Relaxed structures from a DFT study of these cases:
- MoCl5 adsorbed on a full inhibitor layer of butanoic acid (bound by nPrCOOH → C4H7O* + O* + ½ H2; 4.0 per nm²) on bare W(110)
- the reaction [O]* + MoCl5 → Cl* + [O]MoCl4 at a full inhibitor layer of butanoic acid (bound by nPrCOOH → C4H7O* + O* + ½ H2; 4.0 per nm²) on bare W(110)
- MoCl5 adsorbed on a full inhibitor layer of butanoic acid (bound by nPrCOOH → C4H7O* + O* + ½ H2; 4.0 per nm²), less one molecule per cell, on bare W(110)

They can include metastable forms and reference structures, such as a clean host or a free molecule. Learned potentials proposed many of the starting structures, and made any amorphous part.

A slab (C24Cl5H42MoO12W84, net moment 1.8 μB), relaxed in r2SCAN+rVV10 with the first 42 atoms held:
168
Lattice="12.9382 0 0 -5.9863 11.47 0 0 0 27.5" pbc="T T F"
W 3.862 0.273 6
W 11.586 0.819 6
W 6.373 1.365 6
W 1.159 1.912 6
W 8.883 2.458 6
W 3.669 3.004 6
W -1.545 3.55 6
W 6.179 4.096 6
W 0.965 4.643 6
W 8.69 5.189 6
W 3.476 5.735 6
W -1.738 6.281 6
W 5.986 6.827 6
W 0.772 7.374 6
W 8.497 7.92 6
W 3.283 8.466 6
W -1.931 9.012 6
W 5.793 9.558 6
W 0.579 10.104 6
W -4.635 10.651 6
W 3.09 11.197 6
W 0 0 8.235
W 7.724 0.546 8.235
W 2.51 1.092 8.235
W 10.235 1.639 8.235
W 5.021 2.185 8.235
W -0.193 2.731 8.235
W 7.531 3.277 8.235
W 2.317 3.823 8.235
W 10.042 4.37 8.235
W 4.828 4.916 8.235
W -0.386 5.462 8.235
W 7.338 6.008 8.235
W 2.124 6.554 8.235
W -3.09 7.101 8.235
W 4.635 7.647 8.235
W -0.579 8.193 8.235
W 7.145 8.739 8.235
W 1.931 9.285 8.235
W -3.283 9.832 8.235
W 4.441 10.378 8.235
W -0.772 10.924 8.235
W -1.552 3.554 10.418
W 3.87 0.278 10.529
W 11.583 0.815 10.485
W 6.365 1.357 10.476
W 1.146 1.896 10.467
W 8.88 2.45 10.471
W 3.668 2.978 10.533
W 6.18 4.092 10.497
W 0.966 4.625 10.473
W 8.687 5.188 10.452
W 3.504 5.728 10.471
W -1.743 6.267 10.456
W 5.992 6.814 10.484
W 0.775 7.401 10.47
W 8.482 7.908 10.473
W 3.241 8.468 10.456
W -1.951 9.041 10.469
W 5.795 9.537 10.473
W 0.567 10.094 10.526
W -4.649 10.672 10.462
W 3.07 11.163 10.464
W 10.21 1.603 12.543
W 2.268 3.765 12.599
W -0.379 5.533 12.596
W -3.072 7.111 12.603
W -3.358 9.8 12.622
W 0.137 0.072 12.696
W 7.692 0.469 12.68
W 5.161 2.143 12.743
W -0.34 2.743 12.67
W 7.666 3.377 12.653
W 10.104 4.314 12.677
W 4.818 4.943 12.746
W 7.253 6.032 12.729
W 2.126 6.442 12.7
W 4.582 7.676 12.677
W -0.577 8.089 12.694
W 7.128 8.794 12.722
W 4.543 10.343 12.673
W -0.784 10.876 12.716
W 1.987 9.253 12.845
W 2.637 1.043 12.929
O 6.967 1.927 13.829
O -1.174 4.188 13.905
O 3.055 5.101 13.875
O 3.033 7.807 13.918
O 6.151 10.203 13.93
O 9.464 0.331 14.04
O 1.244 2.668 14.126
O 9.224 5.725 14.06
O -1.869 9.582 14.066
C 8.31 4.648 14.25
C 0.602 6.854 14.234
C -2.39 8.288 14.208
C 0.618 1.406 14.274
C 5.643 6.942 14.327
O 6.986 7.372 14.313
O 0.63 8.298 14.313
C 2.864 10.543 14.311
O 3.238 1.105 14.772
Cl 4.996 3.489 14.866
Cl -0.211 11.341 15.225
H 0.89 5.222 15.559
C 0.427 6.214 15.595
H 12.671 0.139 15.706
C 0.323 1.06 15.701
C 8.149 4.419 15.719
H 4.116 6.408 15.698
C 5.195 6.576 15.715
C -2.564 7.98 15.664
H 8.277 8.432 15.748
H -0.635 6.04 15.808
H -2.689 6.903 15.795
C 2.852 10.242 15.778
H 7.32 3.737 15.904
H 9.569 2.845 15.964
H 5.649 5.636 16.048
H 3.582 9.441 15.953
H 1.882 9.791 16.008
H 11.562 2.308 16.129
H 10.286 4.444 16.069
H 1.278 0.816 16.181
H 7.902 5.386 16.182
H -1.644 8.288 16.176
H -3.618 9.788 16.16
Mo 4.153 1.503 16.345
C -3.755 8.712 16.287
H 5.332 8.651 16.336
H 8.41 0.768 16.445
H 0.171 3.076 16.444
C 9.414 3.852 16.366
H 10.114 0.338 16.53
C -0.375 2.134 16.531
H 2.101 7.189 16.523
C 1.04 7.024 16.737
C 5.572 7.659 16.733
C 3.115 11.428 16.699
H 0.576 8.014 16.772
H 6.654 7.649 16.868
Cl 2.797 3.127 17.283
Cl 6.055 2.058 17.585
C -3.892 8.368 17.762
Cl -2.525 11.391 17.845
C 9.299 3.806 17.882
H 8.83 7.303 17.896
C -0.436 1.698 17.989
H 3.801 7.515 17.983
H 11.876 0.809 18.113
H 1.35 5.342 18.072
C 0.859 6.316 18.071
C 4.886 7.422 18.07
H 8.439 3.212 18.192
H 8.238 8.936 18.226
C 2.932 11.042 18.159
H 10.192 3.369 18.327
H 9.178 4.811 18.294
H -0.203 6.157 18.284
H -2.974 8.595 18.307
H 1.906 10.713 18.345
H 0.564 1.459 18.356
H 5.099 6.418 18.444
H 3.606 10.23 18.442
H -0.84 2.484 18.628
H 9.116 0.421 18.816
H 5.226 8.139 18.82
H 1.276 6.905 18.89

A slab (C24Cl5H42MoO12W84, net moment 1.8 μB), relaxed in r2SCAN+rVV10 with the first 42 atoms held:
168
Lattice="12.9382 0 0 -5.9863 11.47 0 0 0 27.5" pbc="T T F"
W 3.862 0.273 6
W 11.586 0.819 6
W 6.373 1.365 6
W 1.159 1.912 6
W 8.883 2.458 6
W 3.669 3.004 6
W -1.545 3.55 6
W 6.179 4.096 6
W 0.965 4.643 6
W 8.69 5.189 6
W 3.476 5.735 6
W -1.738 6.281 6
W 5.986 6.827 6
W 0.772 7.374 6
W 8.497 7.92 6
W 3.283 8.466 6
W -1.931 9.012 6
W 5.793 9.558 6
W 0.579 10.104 6
W -4.635 10.651 6
W 3.09 11.197 6
W 0 0 8.235
W 7.724 0.546 8.235
W 2.51 1.092 8.235
W 10.235 1.639 8.235
W 5.021 2.185 8.235
W -0.193 2.731 8.235
W 7.531 3.277 8.235
W 2.317 3.823 8.235
W 10.042 4.37 8.235
W 4.828 4.916 8.235
W -0.386 5.462 8.235
W 7.338 6.008 8.235
W 2.124 6.554 8.235
W -3.09 7.101 8.235
W 4.635 7.647 8.235
W -0.579 8.193 8.235
W 7.145 8.739 8.235
W 1.931 9.285 8.235
W -3.283 9.832 8.235
W 4.441 10.378 8.235
W -0.772 10.924 8.235
W -1.551 3.554 10.417
W 3.87 0.279 10.52
W 11.581 0.816 10.486
W 6.366 1.353 10.477
W 1.145 1.898 10.466
W 8.88 2.446 10.475
W 3.668 2.978 10.532
W 6.18 4.094 10.495
W 0.964 4.624 10.472
W 8.687 5.189 10.452
W 3.503 5.732 10.474
W -1.743 6.268 10.458
W 5.991 6.818 10.489
W 0.774 7.402 10.471
W 8.483 7.906 10.472
W 3.244 8.469 10.466
W -1.95 9.041 10.467
W 5.797 9.537 10.468
W 0.567 10.089 10.523
W -4.647 10.674 10.457
W 3.065 11.16 10.469
W 10.202 1.599 12.549
W 2.264 3.764 12.598
W -0.376 5.534 12.598
W -3.078 7.112 12.604
W -3.351 9.802 12.616
W 0.142 0.072 12.683
W 7.679 0.471 12.691
W 5.164 2.142 12.735
W -0.343 2.742 12.671
W 7.672 3.395 12.658
W 10.11 4.309 12.673
W 4.816 4.946 12.739
W 7.247 6.041 12.732
W 2.12 6.443 12.701
W 4.582 7.681 12.697
W -0.579 8.093 12.696
W 7.132 8.8 12.718
W 4.547 10.354 12.678
W -0.778 10.877 12.709
W 2.641 1.042 12.926
W 1.967 9.251 12.88
O 6.972 1.944 13.821
O -1.175 4.186 13.905
O 3.055 5.099 13.868
O 3.032 7.783 13.927
O 6.175 10.214 13.93
O 9.402 0.317 14.034
O 1.225 2.684 14.129
O 9.226 5.734 14.06
O -1.859 9.57 14.059
C 0.593 6.842 14.241
C -2.413 8.293 14.212
C 0.66 1.393 14.26
C 8.337 4.645 14.256
C 5.656 6.963 14.35
O 6.995 7.387 14.321
O 0.619 8.285 14.325
C 3.048 10.392 14.33
O 3.229 1.115 14.775
Cl 4.997 3.488 14.852
Cl -0.217 11.368 15.168
H 0.735 5.173 15.553
C 0.403 6.216 15.604
C 0.365 1.026 15.681
H 11.192 1.416 15.67
C 8.173 4.427 15.728
H 4.152 6.382 15.724
C 5.236 6.52 15.724
C -2.609 8.015 15.673
H 8.251 8.564 15.739
C 3.425 10.075 15.743
H -5.75 11.41 15.729
H -2.78 6.947 15.821
H 3.366 8.989 15.841
H 7.393 3.69 15.914
H -0.663 6.182 15.857
H 4.475 10.366 15.892
H 5.664 5.544 15.967
H 9.683 2.959 16.117
H 10.304 4.597 16.073
H -3.583 9.877 16.133
H -0.772 2.787 16.194
H 7.844 5.383 16.161
H -1.68 8.294 16.186
H 1.228 1.285 16.296
Mo 4.154 1.532 16.336
C -0.872 1.699 16.269
C -3.77 8.811 16.276
C 9.465 3.986 16.422
H 2.228 6.888 16.523
H 5.355 8.498 16.611
C 1.154 6.942 16.723
H 0.886 8.003 16.71
H 1.532 10.46 16.7
H 8.623 0.344 16.767
C 5.676 7.478 16.833
C 2.579 10.723 16.845
H 6.765 7.501 16.863
Cl 2.762 3.146 17.255
Cl 6.077 2.084 17.549
C 11.878 1.273 17.718
H 11.894 0.183 17.799
C -3.929 8.5 17.756
C 9.346 4.082 17.936
H 8.761 7.446 17.91
Cl -2.49 11.431 17.856
H 10.928 1.622 18.123
H 1.091 5.276 18.113
C 0.829 6.336 18.08
H 9.12 5.107 18.243
H 4.043 6.99 18.18
C 5.135 7.016 18.178
H -4.724 9.101 18.201
C 3.026 10.253 18.221
H -0.252 1.66 18.343
H 8.547 3.44 18.313
H -0.239 6.427 18.298
H -3.009 8.71 18.304
H 2.884 9.174 18.323
H 10.279 3.792 18.422
H 5.483 6.006 18.411
H 4.082 10.465 18.402
H 1.374 6.841 18.88
H 5.456 7.68 18.983
H 2.445 10.742 19.004

A slab (C24Cl5H42MoO12W84, net moment 2.5 μB), relaxed in r2SCAN+rVV10 with the first 42 atoms held:
168
Lattice="12.9382 0 0 -5.9863 11.47 0 0 0 27.5" pbc="T T F"
W 3.862 0.273 6
W 11.586 0.819 6
W 6.373 1.365 6
W 1.159 1.912 6
W 8.883 2.458 6
W 3.669 3.004 6
W -1.545 3.55 6
W 6.179 4.096 6
W 0.965 4.643 6
W 8.69 5.189 6
W 3.476 5.735 6
W -1.738 6.281 6
W 5.986 6.827 6
W 0.772 7.374 6
W 8.497 7.92 6
W 3.283 8.466 6
W -1.931 9.012 6
W 5.793 9.558 6
W 0.579 10.104 6
W -4.635 10.651 6
W 3.09 11.197 6
W 0 0 8.235
W 7.724 0.546 8.235
W 2.51 1.092 8.235
W 10.235 1.639 8.235
W 5.021 2.185 8.235
W -0.193 2.731 8.235
W 7.531 3.277 8.235
W 2.317 3.823 8.235
W 10.042 4.37 8.235
W 4.828 4.916 8.235
W -0.386 5.462 8.235
W 7.338 6.008 8.235
W 2.124 6.554 8.235
W -3.09 7.101 8.235
W 4.635 7.647 8.235
W -0.579 8.193 8.235
W 7.145 8.739 8.235
W 1.931 9.285 8.235
W -3.283 9.832 8.235
W 4.441 10.378 8.235
W -0.772 10.924 8.235
W 1.138 1.9 10.439
W -1.543 3.552 10.436
W 0.783 7.396 10.449
W 3.244 8.473 10.448
W 3.863 0.28 10.524
W 11.577 0.817 10.484
W 6.353 1.344 10.518
W 8.878 2.445 10.486
W 3.682 2.997 10.498
W 6.194 4.099 10.491
W 0.97 4.624 10.465
W 8.695 5.181 10.453
W 3.512 5.73 10.465
W -1.731 6.278 10.479
W 5.997 6.814 10.48
W 8.486 7.897 10.466
W -1.94 9.05 10.483
W 5.796 9.539 10.459
W 0.554 10.095 10.547
W -4.654 10.652 10.454
W 3.056 11.166 10.483
W 10.209 1.609 12.556
W 2.289 3.761 12.572
W -0.357 5.516 12.615
W 2.133 6.45 12.649
W -3.109 7.145 12.576
W -3.367 9.721 12.642
W 0.086 0.066 12.677
W 7.639 0.478 12.733
W 2.525 1.061 12.684
W -0.281 2.731 12.7
W 7.641 3.356 12.654
W 10.108 4.308 12.682
W 4.828 4.927 12.741
W 7.266 6.036 12.736
W 4.61 7.672 12.67
W -0.594 8.114 12.736
W 7.131 8.793 12.734
W 4.536 10.331 12.662
W 5.079 2.215 12.765
W 1.958 9.238 12.818
W -0.877 10.877 12.933
O 3.059 5.115 13.838
O 6.907 1.943 13.867
O -1.162 4.148 13.911
O 3.043 7.789 13.874
O 6.139 10.201 13.938
O 9.426 0.334 14.017
O 9.224 5.747 14.049
O 4.048 0.937 14.068
O 1.404 2.54 14.14
C 8.345 4.638 14.24
C 0.607 6.83 14.236
C -2.142 8.507 14.2
C 0.756 1.292 14.278
O 7.004 7.387 14.327
O 0.689 8.25 14.338
O -2.255 9.935 14.303
C 2.992 10.454 14.277
C 5.654 7.03 14.364
Cl 5.022 3.579 14.918
Cl 0.17 11.061 15.236
H 1.161 5.203 15.483
H -2.062 6.837 15.514
C 0.59 6.133 15.586
C -2.249 7.91 15.576
C 0.551 0.894 15.703
C 8.228 4.341 15.703
C 3.109 10.12 15.737
H -5.947 11.397 15.708
H 9.918 3.03 15.8
H 4.13 6.585 15.764
C 5.219 6.665 15.753
H 8.597 7.574 15.84
H 3.902 9.37 15.837
H 7.495 3.549 15.853
H -0.424 5.821 15.858
H 5.601 5.679 16.037
H 2.192 9.604 16.036
H 11.71 2.023 16.136
H 10.312 4.701 16.147
H -1.42 8.353 16.146
H 1.534 0.731 16.16
Mo 4.547 1.296 16.204
H 7.853 5.242 16.211
C 9.562 3.924 16.326
C -3.552 8.141 16.332
H -3.833 9.196 16.278
H 10.35 0.25 16.441
H 8.635 0.627 16.454
H 0.264 2.874 16.507
H 2.198 7.265 16.45
H 5.569 8.692 16.472
C -0.224 1.898 16.555
C 1.186 6.956 16.727
C 3.375 11.305 16.66
C 5.72 7.661 16.808
H 6.8 7.545 16.914
H 0.61 7.876 16.86
Cl 2.959 2.739 17.123
Cl -2.292 11.031 17.441
Cl 6.217 1.894 17.664
C 9.436 3.643 17.815
H -3.114 6.653 17.846
C -3.407 7.705 17.784
H 1.819 5.256 17.918
C -0.291 1.408 17.995
H 8.795 2.78 18
C 1.205 6.153 18.02
H 12.132 0.445 18.06
C 5.036 7.415 18.144
H 3.962 7.601 18.078
C 3.286 10.899 18.123
H 10.414 3.442 18.254
H 9 4.495 18.341
H 0.195 5.837 18.297
H 8.598 7.825 18.337
H -2.642 8.294 18.294
H 0.716 1.278 18.396
H 4.008 10.116 18.364
H 2.287 10.523 18.36
H 5.17 6.379 18.464
H -0.82 2.113 18.637
H 9.469 0.28 18.778
H 1.604 6.743 18.846
H 5.442 8.063 18.923

A slab (C24H42O12W84), relaxed in r2SCAN+rVV10 with the first 42 atoms held:
162
Lattice="12.9382 0 0 -5.9863 11.47 0 0 0 27.5" pbc="T T F"
W 3.862 0.273 6
W 11.586 0.819 6
W 6.373 1.365 6
W 1.159 1.912 6
W 8.883 2.458 6
W 3.669 3.004 6
W -1.545 3.55 6
W 6.179 4.096 6
W 0.965 4.643 6
W 8.69 5.189 6
W 3.476 5.735 6
W -1.738 6.281 6
W 5.986 6.827 6
W 0.772 7.374 6
W 8.497 7.92 6
W 3.283 8.466 6
W -1.931 9.012 6
W 5.793 9.558 6
W 0.579 10.104 6
W -4.635 10.651 6
W 3.09 11.197 6
W 0 0 8.235
W 7.724 0.546 8.235
W 2.51 1.092 8.235
W 10.235 1.639 8.235
W 5.021 2.185 8.235
W -0.193 2.731 8.235
W 7.531 3.277 8.235
W 2.317 3.823 8.235
W 10.042 4.37 8.235
W 4.828 4.916 8.235
W -0.386 5.462 8.235
W 7.338 6.008 8.235
W 2.124 6.554 8.235
W -3.09 7.101 8.235
W 4.635 7.647 8.235
W -0.579 8.193 8.235
W 7.145 8.739 8.235
W 1.931 9.285 8.235
W -3.283 9.832 8.235
W 4.441 10.378 8.235
W -0.772 10.924 8.235
W 1.151 1.889 10.449
W -1.538 3.543 10.442
W 3.864 0.262 10.501
W 11.58 0.814 10.496
W 6.353 1.359 10.498
W 8.878 2.455 10.487
W 3.673 3.001 10.466
W 6.197 4.107 10.458
W 0.974 4.626 10.474
W 8.695 5.181 10.46
W 3.517 5.738 10.474
W -1.738 6.266 10.484
W 5.995 6.838 10.483
W 0.789 7.383 10.471
W 8.486 7.897 10.482
W 3.24 8.478 10.469
W -1.953 9.021 10.479
W 5.787 9.55 10.482
W 0.564 10.083 10.519
W -4.659 10.645 10.462
W 3.055 11.182 10.485
W 10.191 1.622 12.565
W 7.609 3.347 12.65
W 2.317 3.759 12.576
W -0.369 5.497 12.613
W -3.098 7.109 12.618
W 0.076 0.064 12.699
W 7.607 0.468 12.739
W 2.539 1.063 12.676
W 5.125 2.233 12.67
W -0.263 2.721 12.702
W 10.084 4.315 12.713
W 4.81 4.922 12.68
W 7.213 6.011 12.72
W 2.13 6.445 12.715
W 4.556 7.727 12.682
W -0.6 8.075 12.73
W 7.108 8.8 12.745
W -3.379 9.713 12.656
W 4.489 10.362 12.718
W -0.853 10.888 12.712
W 1.921 9.261 12.855
O 4.224 0.876 13.859
O 6.781 1.948 13.907
O -1.158 4.113 13.916
O 3.154 5.046 13.886
O 3.024 7.828 13.928
O 6.119 10.199 13.97
O 9.424 0.398 14.081
O 1.462 2.539 14.14
O 9.367 5.684 14.146
C 8.304 4.714 14.223
C 0.614 6.853 14.245
C -2.188 8.515 14.211
O -2.038 9.938 14.213
C 0.81 1.285 14.285
C 5.63 6.777 14.256
O 6.938 7.356 14.298
C 2.804 10.603 14.319
O 0.634 8.296 14.361
H 0.801 5.136 15.471
H 9.262 2.537 15.607
H 4.187 5.994 15.621
C 0.456 6.169 15.586
C 5.202 6.392 15.649
C -2.427 8.08 15.634
C 0.673 0.952 15.741
H 7.127 3.776 15.719
C 8.076 4.318 15.656
H -2.583 7 15.674
H -4.501 8.63 15.728
C 2.668 10.378 15.794
H -5.672 11.392 15.827
H -0.599 6.103 15.876
H 0.543 10.664 15.877
H 5.848 5.599 16.04
H 2.595 9.301 15.967
H 7.444 0.665 16.142
H 11.667 1.807 16.071
H 10.149 3.953 16.144
H 1.676 0.992 16.187
C 9.187 3.436 16.229
H -1.5 8.296 16.185
H 4.576 8.365 16.219
H 0.05 2.934 16.319
H 7.982 5.232 16.26
C -3.593 8.795 16.318
H -3.405 9.872 16.319
H 3.577 10.74 16.295
H 2.287 6.948 16.4
C 1.429 11.067 16.38
C -0.264 1.9 16.493
H 6.266 8.039 16.546
C 5.266 7.601 16.589
C 1.243 6.839 16.709
H 0.857 7.85 16.862
C 8.912 3.044 17.673
C -3.798 8.297 17.741
H 7.939 2.554 17.763
H 8.933 7.222 17.755
H 1.59 5.046 17.88
C 1.318 10.861 17.883
C -0.281 1.601 17.985
H 9.668 2.35 18.046
C 1.142 6.036 17.998
C 4.929 7.217 18.022
H 3.947 6.744 18.087
H 1.337 9.797 18.135
H 12.31 0.583 18.18
H 8.3 8.802 18.222
H 8.905 3.918 18.33
H 0.096 5.893 18.286
H 0.387 11.28 18.27
H 0.721 1.694 18.412
H 5.661 6.508 18.418
H -2.909 8.472 18.353
H 2.146 11.339 18.411
H -0.935 2.29 18.523
H 4.924 8.09 18.678
H 1.647 6.537 18.826

A slab (C24ClH42O11W84), relaxed in r2SCAN+rVV10 with the first 42 atoms held:
162
Lattice="12.9382 0 0 -5.9863 11.47 0 0 0 27.5" pbc="T T F"
W 3.862 0.273 6
W 11.586 0.819 6
W 6.373 1.365 6
W 1.159 1.912 6
W 8.883 2.458 6
W 3.669 3.004 6
W -1.545 3.55 6
W 6.179 4.096 6
W 0.965 4.643 6
W 8.69 5.189 6
W 3.476 5.735 6
W -1.738 6.281 6
W 5.986 6.827 6
W 0.772 7.374 6
W 8.497 7.92 6
W 3.283 8.466 6
W -1.931 9.012 6
W 5.793 9.558 6
W 0.579 10.104 6
W -4.635 10.651 6
W 3.09 11.197 6
W 0 0 8.235
W 7.724 0.546 8.235
W 2.51 1.092 8.235
W 10.235 1.639 8.235
W 5.021 2.185 8.235
W -0.193 2.731 8.235
W 7.531 3.277 8.235
W 2.317 3.823 8.235
W 10.042 4.37 8.235
W 4.828 4.916 8.235
W -0.386 5.462 8.235
W 7.338 6.008 8.235
W 2.124 6.554 8.235
W -3.09 7.101 8.235
W 4.635 7.647 8.235
W -0.579 8.193 8.235
W 7.145 8.739 8.235
W 1.931 9.285 8.235
W -3.283 9.832 8.235
W 4.441 10.378 8.235
W -0.772 10.924 8.235
W -1.537 3.541 10.44
W 3.875 0.281 10.482
W 11.583 0.81 10.482
W 6.374 1.365 10.454
W 1.164 1.889 10.454
W 8.88 2.457 10.483
W 3.693 3.002 10.503
W 6.188 4.094 10.509
W 0.973 4.633 10.464
W 8.695 5.192 10.473
W 3.514 5.737 10.474
W -1.753 6.264 10.483
W 5.989 6.82 10.491
W 0.77 7.398 10.466
W 8.483 7.901 10.491
W 3.234 8.471 10.465
W -1.967 9.021 10.467
W 5.785 9.542 10.49
W 0.565 10.096 10.508
W -4.663 10.645 10.455
W 3.07 11.172 10.474
W 10.218 1.609 12.548
W 2.505 1.087 12.637
W 2.293 3.789 12.562
W -0.372 5.514 12.596
W -3.355 9.804 12.625
W -0.832 10.892 12.607
W 0.044 0.076 12.688
W 7.618 0.487 12.697
W -0.283 2.731 12.69
W 7.653 3.362 12.657
W 10.094 4.334 12.722
W 7.226 6.018 12.744
W 2.13 6.469 12.695
W -3.051 7.141 12.674
W 4.576 7.696 12.679
W -0.587 8.072 12.707
W 7.123 8.796 12.74
W 4.503 10.344 12.709
W 5.105 2.124 12.776
W 4.836 4.891 12.795
W 1.969 9.258 12.843
O 6.927 1.92 13.893
O -1.132 4.121 13.919
O 3.043 5.121 13.872
O 3.035 7.829 13.931
O 9.434 0.364 14.04
O 6.125 10.2 13.963
O 1.512 2.515 14.107
O -1.812 9.823 14.134
C 8.327 4.78 14.24
O 9.454 5.685 14.176
C 0.615 6.863 14.225
C -2.324 8.505 14.235
C 0.819 1.288 14.257
C 5.681 6.882 14.291
O 7.008 7.398 14.327
O 0.614 8.311 14.334
C 2.681 10.663 14.312
Cl 4.773 3.315 14.892
H 0.72 5.145 15.454
H 9.351 2.636 15.623
H 4.253 6.041 15.645
C 0.433 6.195 15.566
C 0.692 0.957 15.714
C 8.115 4.381 15.672
C 5.237 6.511 15.681
C -2.601 8.208 15.684
H -4.547 9.117 15.655
H 7.175 3.832 15.751
H -2.927 7.172 15.785
C 2.456 10.512 15.79
H -5.676 11.406 15.807
H -0.625 6.19 15.861
H 11.718 1.888 16.023
H 2.258 9.453 15.979
H 1.528 11.042 16.05
H 5.93 5.774 16.1
H 1.698 0.98 16.155
H 10.194 4.071 16.183
H -1.655 8.317 16.231
H 0.142 2.949 16.331
C 9.245 3.529 16.251
H 8.015 5.301 16.267
H 2.299 6.94 16.337
H 4.376 8.383 16.271
C -3.652 9.145 16.286
H -3.276 10.172 16.257
H 4.532 10.554 16.38
H 9.697 0.621 16.546
C -0.22 1.926 16.469
H 6.12 8.316 16.467
C 5.198 7.739 16.595
C 1.268 6.825 16.683
C 3.587 11.016 16.686
H 0.893 7.831 16.889
C 8.955 3.126 17.69
H 8.507 7.741 17.739
C -4.015 8.752 17.71
H 8.015 2.571 17.753
H 1.668 4.992 17.769
C -0.284 1.582 17.95
C 1.214 5.972 17.943
H 12.256 0.574 18.099
H 9.743 2.491 18.097
C 5.031 7.338 18.053
H -4.763 9.429 18.127
C 3.285 10.714 18.147
H 4.102 6.783 18.206
H 8.866 4.004 18.335
H 0.181 5.807 18.26
H 3.147 9.641 18.305
H 0.71 1.616 18.402
H 5.854 6.694 18.374
H -3.141 8.773 18.366
H -0.921 2.28 18.496
H 2.368 11.215 18.465
H 5.016 8.21 18.71
H 1.744 6.445 18.772
H 4.091 11.049 18.802

A slab (C20Cl5H35MoO10W84, net moment 2.1 μB), relaxed in r2SCAN+rVV10 with the first 42 atoms held:
155
Lattice="12.9382 0 0 -5.9863 11.47 0 0 0 25" pbc="T T F"
W 3.862 0.273 6
W 11.586 0.819 6
W 6.373 1.365 6
W 1.159 1.912 6
W 8.883 2.458 6
W 3.669 3.004 6
W -1.545 3.55 6
W 6.179 4.096 6
W 0.965 4.643 6
W 8.69 5.189 6
W 3.476 5.735 6
W -1.738 6.281 6
W 5.986 6.827 6
W 0.772 7.374 6
W 8.497 7.92 6
W 3.283 8.466 6
W -1.931 9.012 6
W 5.793 9.558 6
W 0.579 10.104 6
W -4.635 10.651 6
W 3.09 11.197 6
W 0 0 8.235
W 7.724 0.546 8.235
W 2.51 1.092 8.235
W 10.235 1.639 8.235
W 5.021 2.185 8.235
W -0.193 2.731 8.235
W 7.531 3.277 8.235
W 2.317 3.823 8.235
W 10.042 4.37 8.235
W 4.828 4.916 8.235
W -0.386 5.462 8.235
W 7.338 6.008 8.235
W 2.124 6.554 8.235
W -3.09 7.101 8.235
W 4.635 7.647 8.235
W -0.579 8.193 8.235
W 7.145 8.739 8.235
W 1.931 9.285 8.235
W -3.283 9.832 8.235
W 4.441 10.378 8.235
W -0.772 10.924 8.235
W -1.528 3.546 10.445
W 3.507 5.701 10.447
W 3.234 8.468 10.435
W 3.857 0.265 10.511
W 11.584 0.819 10.483
W 6.352 1.37 10.483
W 1.154 1.901 10.453
W 8.88 2.45 10.48
W 3.683 2.995 10.493
W 6.198 4.096 10.48
W 0.986 4.638 10.484
W 8.695 5.18 10.466
W -1.734 6.272 10.475
W 5.995 6.81 10.481
W 0.779 7.397 10.455
W 8.482 7.9 10.489
W -1.951 9.022 10.499
W 5.793 9.549 10.47
W 0.57 10.089 10.5
W -4.662 10.648 10.484
W 3.067 11.177 10.467
W 10.242 1.603 12.562
W -0.344 5.513 12.577
W -3.06 7.128 12.64
W 4.559 7.653 12.575
W -0.837 10.866 12.64
W 0.009 0.02 12.659
W 7.631 0.507 12.68
W 2.539 1.098 12.706
W -0.211 2.702 12.713
W 7.586 3.348 12.664
W 2.282 3.773 12.662
W 10.084 4.297 12.668
W 4.815 4.941 12.735
W 2.143 6.548 12.704
W -0.531 8.101 12.736
W 7.086 8.746 12.727
W -3.476 9.715 12.728
W 4.445 10.267 12.684
W 5.077 2.262 12.761
W 7.267 6.004 12.751
W 1.927 9.341 12.789
O 4.297 0.772 13.896
O 6.829 1.891 13.876
O -1.206 4.187 13.852
O 3.115 5.156 13.855
O 6.065 10.155 13.905
O 9.428 0.404 14.033
O 9.175 5.724 14.092
O -1.75 9.626 14.073
C -2.293 8.327 14.232
C 8.382 4.553 14.258
C 5.472 6.871 14.303
O 6.832 7.342 14.285
C 2.781 10.633 14.298
C 0.978 7.108 14.352
O 0.719 8.486 14.378
Cl -4.354 11.298 14.762
Cl 1.158 3.077 14.854
Cl 4.878 3.378 15.289
Mo 3.194 1.674 15.494
H 1.238 5.461 15.648
C 8.294 4.2 15.714
C 0.727 6.424 15.671
C 5.123 6.519 15.719
H -2.399 6.849 15.729
C -2.383 7.941 15.682
H 9.985 2.871 15.775
H 7.557 3.403 15.838
H 4.139 6.051 15.758
H -0.337 6.198 15.806
C 2.696 10.465 15.78
H 8.438 8.278 15.876
H 6.948 0.248 16.016
H 2.213 9.513 15.996
H 10.391 4.533 16.14
H 5.844 5.792 16.113
H -1.462 8.284 16.17
H 3.722 10.415 16.168
H 8.471 1.07 16.304
C 9.635 3.761 16.313
H 7.922 5.079 16.259
H 4.364 8.445 16.269
C 7.932 0.134 16.474
H 6.096 8.295 16.479
C -3.593 8.473 16.455
C 5.148 7.766 16.611
H -3.495 9.553 16.575
Cl 4.458 0.138 16.72
H 2.283 7.442 16.75
C 1.221 7.214 16.884
H 0.698 8.174 16.941
Cl 2.38 2.481 17.551
H 9.144 6.73 17.732
C 9.516 3.465 17.801
C -3.691 7.815 17.824
H 8.754 2.707 17.994
C 1.793 11.343 17.964
H 1.542 5.466 18.129
C 4.946 7.403 18.075
H 1.241 10.417 18.142
H 10.463 3.103 18.204
C 1.013 6.421 18.166
H 4.02 6.844 18.223
H -0.048 6.204 18.32
H 7.221 0.677 18.445
H 9.237 4.362 18.359
H 5.766 6.777 18.437
H -2.797 8.015 18.421
H 8.386 8.19 18.38
H 2.765 11.256 18.457
H 4.905 8.296 18.702
H 1.369 6.976 19.036
